Relaxed structures: Im-3m Na(111) on Fm-3m Ir2P(111)

3 cells of Na(111) on 7 of Ir2P(111), with [11-2] along [2-31]; the film is strained by +1.0% and +1.0% in the plane and −0.3% along its normal. The learned potential PET-MAD placed the film on the substrate, for up to three pairs of terminations. DFT then relaxed up to 6 Å on each side of the interface, with the rest of the substrate held and the rest of the film rigid, and the same atoms of each slab alone.

The interface (Ir56Na30P28), relaxed in r2SCAN+rVV10:
114
Lattice="-1.9555 10.161 0 -7.822 -6.774 0 0 0 35.84" pbc="T T F"
Ir -7.819 -4.521 6.836
Ir -5.863 -1.134 6.836
Ir -1.952 -1.134 6.836
Ir -7.819 2.253 6.836
Ir -3.908 2.253 6.836
Ir -5.863 5.641 6.836
Ir -1.952 5.641 6.836
P -5.863 -3.391 7.495
P -7.818 -0.003 7.495
P -3.907 -0.003 7.495
P -9.774 3.384 7.495
P -5.863 3.384 7.495
P -1.952 3.384 7.495
P -3.907 6.771 7.495
Ir -7.818 -2.26 8.396
Ir -3.908 -2.26 8.396
Ir -5.863 1.127 8.396
Ir -1.952 1.127 8.396
Ir -7.819 4.514 8.396
Ir -3.908 4.514 8.396
Ir -1.952 7.901 8.396
Ir -5.865 -3.388 9.936
Ir -7.821 -0.001 9.936
Ir -3.91 -0.001 9.936
Ir -9.776 3.386 9.936
Ir -5.865 3.386 9.936
Ir -1.954 3.386 9.936
Ir -3.91 6.773 9.936
P -7.822 -2.257 10.755
P -3.91 -2.257 10.755
P -5.866 1.13 10.755
P -1.955 1.13 10.755
P -7.822 4.517 10.755
P -3.91 4.517 10.755
P -1.955 7.904 10.755
Ir -7.822 -4.516 11.545
Ir -5.867 -1.129 11.545
Ir -1.956 -1.129 11.545
Ir -7.822 2.258 11.545
Ir -3.911 2.258 11.545
Ir -5.867 5.645 11.545
Ir -1.956 5.645 11.545
Ir -5.882 1.122 13.148
Ir -1.954 1.109 13.148
Ir -3.907 4.514 13.147
Ir -1.958 7.894 13.149
Ir -7.829 -2.277 13.154
Ir -3.92 -2.263 13.155
Ir -7.817 4.509 13.155
P -7.823 -4.536 13.936
P -5.879 -1.139 13.935
P -1.962 -1.134 13.932
P -7.82 2.248 13.932
P -3.915 2.247 13.929
P -5.864 5.64 13.935
P -1.961 5.628 13.931
Ir -5.868 -3.397 14.781
Ir -7.835 -0.019 14.765
Ir -3.933 0.009 14.758
Ir -9.764 3.373 14.769
Ir -5.842 3.386 14.761
Ir -1.964 3.352 14.759
Ir -3.912 6.779 14.763
Ir -7.835 -4.537 16.339
Ir -5.885 -1.12 16.336
Ir -1.982 -1.094 16.312
Ir -7.784 2.248 16.311
Ir -5.851 5.65 16.335
Ir -1.98 5.605 16.312
Ir -3.916 2.25 16.356
P -3.929 6.76 17.146
P -5.873 -3.394 17.165
P -7.812 -0.015 17.152
P -3.923 0.021 17.156
P -0.01 0.014 17.159
P -5.843 3.368 17.153
P -1.983 3.361 17.159
Ir -1.959 7.897 17.685
Ir -7.854 -2.287 17.806
Ir -3.922 -2.228 17.806
Ir -7.785 4.494 17.796
Ir -5.867 1.118 17.908
Ir -1.962 1.124 17.911
Ir -3.917 4.507 17.9
Na -7.454 -4.552 19.823
Na -8.28 2.332 19.808
Na -6.066 5.982 19.849
Na -1.657 6.014 19.818
Na -3.743 8.593 19.814
Na -6.08 -1.47 19.854
Na -3.874 0.462 20.14
Na -5.464 3.114 20.133
Na -2.374 3.193 20.137
Na -6.792 0.448 22.392
Na -0.902 0.681 22.402
Na -4.039 5.674 22.39
Na -3.547 -1.294 23.312
Na -7.15 3.727 23.316
Na -1.005 4.354 23.299
Na -5.864 -3.382 24.452
Na -3.909 2.263 24.452
Na -1.953 7.908 24.452
Na -6.515 0.006 25.687
Na -0.649 1.135 25.687
Na -4.56 5.651 25.687
Na -3.254 -1.121 27.001
Na -7.165 3.395 27.001
Na -1.298 4.524 27.001
Na -5.857 -3.377 27.973
Na -3.902 2.268 27.973
Na -1.946 7.913 27.973
Na -6.5 0.01 29.127
Na -0.634 1.139 29.127
Na -4.545 5.655 29.127

The strained slab of Im-3m Na(111) alone (Na30), relaxed in r2SCAN+rVV10:
30
Lattice="-1.9555 10.161 0 -7.822 -6.774 0 0 0 24" pbc="T T F"
Na -6.509 0.015 6.768
Na -0.621 1.116 6.767
Na -4.547 5.659 6.772
Na -3.247 -1.114 8.04
Na -7.145 3.403 8.048
Na -1.29 4.519 8.027
Na -5.854 -3.379 8.901
Na -3.891 2.262 8.898
Na -1.942 7.902 8.897
Na -6.505 0.003 10.248
Na -0.635 1.131 10.25
Na -4.553 5.65 10.25
Na -3.252 -1.13 11.546
Na -1.294 4.516 11.541
Na -7.162 3.387 11.552
Na -5.855 -3.388 12.558
Na -3.9 2.257 12.558
Na -1.944 7.902 12.558
Na -6.507 -0.001 13.793
Na -0.64 1.128 13.793
Na -4.551 5.644 13.793
Na -3.245 -1.127 15.107
Na -7.156 3.389 15.107
Na -1.29 4.518 15.107
Na -5.848 -3.383 16.079
Na -3.893 2.262 16.079
Na -1.938 7.907 16.079
Na -6.492 0.004 17.233
Na -0.625 1.133 17.233
Na -4.536 5.649 17.233
